Relaxed structures: Pnma NiSi(001) on Cmc21 Si2N2O(110)

3 cells of NiSi(001) on 2 of Si2N2O(110), with [100] along [1-10]; the film is strained by +2.1% and −2.9% in the plane and +1.0% along its normal. The learned potential PET-MAD placed the film on the substrate, for up to three pairs of terminations. DFT then relaxed up to 6 Å on each side of the interface, with the rest of the substrate held and the rest of the film rigid, and the same atoms of each slab alone.

The interface (32 N, 30 Ni, 16 O and 62 Si atoms), relaxed in r2SCAN+rVV10:
140
Lattice="0 5.2174 0 -9.6977 0 0 0 0 44.8" pbc="T T F"
N -8.97 2.259 6.549
N -4.121 2.259 6.549
Si -7.467 2.621 6.965
Si -2.618 2.621 6.965
O -6.883 4.103 7.075
O -2.034 4.103 7.075
N -6.517 1.462 7.707
N -1.668 1.462 7.707
Si -9.67 1.683 7.949
Si -4.821 1.683 7.949
Si -7.272 0.007 8.228
Si -2.423 0.007 8.228
N -8.953 0.19 8.516
N -4.104 0.19 8.516
O -9.477 2.77 9.183
O -4.628 2.77 9.183
Si -4.852 4.314 9.634
Si -0.003 4.314 9.634
N -6.53 4.71 9.692
N -1.681 4.71 9.692
N -8.95 4.506 11.172
N -4.102 4.506 11.172
Si -7.278 4.879 11.236
Si -2.429 4.879 11.236
O -7.019 1.174 11.766
O -2.17 1.174 11.766
N -6.524 3.775 12.327
N -1.675 3.775 12.327
Si -4.85 4.005 12.643
Si -0.001 4.005 12.643
Si -7.274 2.328 12.881
Si -2.425 2.328 12.881
N -8.948 2.558 13.197
N -4.1 2.558 13.197
O -9.443 5.16 13.757
O -4.594 5.16 13.757
Si -4.85 1.455 14.293
Si -0.001 1.455 14.293
N -6.524 1.84 14.358
N -1.675 1.84 14.358
N -8.948 1.605 15.834
N -4.1 1.605 15.834
Si -7.274 1.991 15.9
Si -2.425 1.991 15.9
O -7.019 3.503 16.435
O -2.17 3.503 16.435
N -6.524 0.887 16.995
N -1.675 0.887 16.995
Si -4.85 1.118 17.311
Si -0.001 1.118 17.311
Si -7.274 4.658 17.549
Si -2.425 4.658 17.549
N -8.948 4.888 17.865
N -4.1 4.888 17.865
O -9.443 2.272 18.426
O -4.594 2.272 18.426
Si -9.697 3.784 18.958
Si -4.853 3.783 18.961
N -6.524 4.175 19.029
N -1.677 4.15 19.011
N -4.102 3.928 20.509
N -8.949 3.974 20.499
Si -2.429 4.333 20.543
Si -7.269 4.34 20.574
O -2.169 0.653 20.994
O -6.986 0.62 21.128
N -6.527 3.233 21.673
N -1.681 3.249 21.651
Si -4.848 3.409 21.982
Si 0.001 3.464 21.968
Si -2.442 1.775 22.131
Si -7.263 1.779 22.233
N -4.106 1.942 22.504
N -8.956 1.994 22.462
O -4.538 4.519 23.148
O -9.438 4.605 23.11
Si -0.04 0.919 23.591
N -1.74 1.279 23.604
Si -4.781 0.824 23.688
N -6.445 1.327 23.686
Si -2.443 1.795 25.14
Si -6.342 1.941 25.322
Si -9.236 1.707 25.669
Ni -4.284 3.448 25.861
Ni -4.373 0.956 26.039
Ni -1.12 3.424 26.15
Ni -7.784 3.454 26.16
Ni -7.555 0.871 26.894
Ni -1.296 0.927 26.864
Si -5.936 4.507 27.038
Si -2.824 4.526 27.169
Si -9.31 4.622 27.282
Si -4.398 2.593 27.933
Si -7.593 2.635 28.261
Si -1.23 2.647 28.275
Ni -5.885 0.979 28.745
Ni -2.93 0.992 28.771
Ni -9.262 1.028 28.851
Ni -5.907 3.596 29.403
Ni -2.913 3.61 29.441
Ni -9.252 3.64 29.504
Si -7.57 0.032 30.042
Si -1.241 0.03 30.058
Si -4.42 0.048 30.151
Si -9.26 1.916 30.963
Si -6.027 1.916 30.963
Si -2.795 1.916 30.963
Ni -7.644 3.554 31.587
Ni -4.411 3.554 31.587
Ni -1.179 3.554 31.587
Ni -7.644 0.945 32.28
Ni -4.411 0.945 32.28
Ni -1.179 0.945 32.28
Si -9.26 4.525 32.904
Si -6.028 4.525 32.904
Si -2.795 4.525 32.904
Si -7.643 2.646 33.764
Si -4.411 2.646 33.764
Si -1.178 2.646 33.764
Ni -9.26 1.014 34.403
Ni -6.028 1.014 34.403
Ni -2.795 1.014 34.403
Ni -9.261 3.603 35.062
Ni -6.028 3.603 35.062
Ni -2.795 3.603 35.062
Si -7.644 0.017 35.678
Si -4.412 0.017 35.678
Si -1.179 0.017 35.678
Si -9.259 1.916 36.62
Si -6.027 1.916 36.62
Si -2.794 1.916 36.62
Ni -7.643 3.524 37.144
Ni -4.41 3.524 37.144
Ni -1.178 3.524 37.144
Ni -7.644 0.864 37.823
Ni -4.411 0.864 37.823
Ni -1.179 0.864 37.823
Si -9.258 4.559 38.325
Si -6.026 4.559 38.325
Si -2.793 4.559 38.325

The strained slab of Pnma NiSi(001) alone (30 Ni and 30 Si atoms), relaxed in r2SCAN+rVV10:
60
Lattice="0 5.2174 0 -9.6977 0 0 0 0 26.88" pbc="T T F"
Si -2.818 1.87 6.668
Si -5.878 2.104 7.267
Si -9.364 1.918 7.539
Ni -7.678 3.463 7.726
Ni -4.128 3.464 7.697
Ni -1.405 3.454 7.72
Ni -7.524 0.923 8.304
Ni -4.199 0.972 8.303
Ni -1.485 0.974 8.318
Si -9.363 4.652 8.7
Si -5.908 4.532 8.766
Si -2.795 4.531 9.077
Si -7.6 2.622 9.803
Si -4.396 2.647 9.824
Si -1.196 2.654 9.854
Ni -9.264 1.03 10.391
Ni -5.982 1 10.412
Ni -2.803 1.046 10.518
Ni -9.213 3.637 11.082
Ni -6.033 3.642 11.105
Ni -2.797 3.658 11.183
Si -7.632 0.07 11.72
Si -1.14 0.055 11.749
Si -4.427 0.058 11.774
Si -9.248 1.942 12.623
Si -6.016 1.942 12.623
Si -2.783 1.942 12.623
Ni -7.632 3.58 13.248
Ni -4.399 3.58 13.248
Ni -1.167 3.58 13.248
Ni -7.632 0.971 13.94
Ni -4.399 0.971 13.94
Ni -1.167 0.971 13.94
Si -9.248 4.551 14.564
Si -6.016 4.551 14.564
Si -2.783 4.551 14.564
Si -7.631 2.672 15.424
Si -4.399 2.672 15.424
Si -1.166 2.672 15.424
Ni -9.248 1.039 16.064
Ni -6.016 1.039 16.064
Ni -2.783 1.039 16.064
Ni -9.249 3.629 16.723
Ni -6.016 3.629 16.723
Ni -2.784 3.629 16.723
Si -7.632 0.043 17.338
Si -4.4 0.043 17.338
Si -1.167 0.043 17.338
Si -9.248 1.942 18.28
Si -6.015 1.942 18.28
Si -2.782 1.942 18.28
Ni -7.631 3.55 18.805
Ni -4.398 3.55 18.805
Ni -1.166 3.55 18.805
Ni -7.632 0.89 19.484
Ni -4.399 0.89 19.484
Ni -1.167 0.89 19.484
Si -9.246 4.585 19.985
Si -6.014 4.585 19.985
Si -2.781 4.585 19.985
